Relaxed surfaces of LaMoN3 (C2/c)

Miller indices refer to the conventional cell with roughly a = 10.8 Å, b = 10.1 Å, c = 6.3 Å, beta = 107.9°. A slab's termination, or an adsorbate's site, needn't be the most stable one. Unless it was free, the lattice is the bulk crystal's, which may come from another functional.

A (110) slab (8 La, 8 Mo and 24 N atoms), relaxed in r2SCAN:
40
Lattice="6.2937 0 0 1.6436 7.2068 0 0 0 30.0103" pbc="T T F"
N 3.923 1.456 7.953
La 4.664 6.541 8.507
N 3.623 4.335 8.681
Mo 4.053 2.65 9.226
N 2.671 7.091 9.501
N 5.801 2.554 10.157
La 1.873 4.93 10.371
Mo 0.948 1.392 10.536
N 2.662 2.356 10.555
N 5.87 6.098 10.576
N 0.497 0.866 12.174
Mo 5.401 5.676 12.24
N 3.645 4.792 12.354
La 4.693 2.182 12.628
N 6.852 4.54 12.738
N 5.362 7.146 13.304
Mo 2.273 4.431 13.659
N 2.693 2.801 14.181
La 1.57 0.666 14.34
N 5.662 1.62 14.95
N 2.275 5.587 15.06
La 6.367 6.54 15.671
N 5.244 4.405 15.83
Mo 5.665 2.776 16.351
N 2.575 0.061 16.707
N 1.085 2.667 17.273
La 3.244 5.024 17.382
N 4.292 2.415 17.656
Mo 2.536 1.531 17.77
N 7.44 6.341 17.836
N 2.067 1.109 19.435
N 5.275 4.851 19.456
Mo 6.989 5.815 19.474
La 6.064 2.277 19.639
N 2.136 4.653 19.853
N 5.266 0.116 20.509
Mo 3.885 4.557 20.784
N 4.314 2.872 21.329
La 3.273 0.666 21.503
N 4.014 5.751 22.057
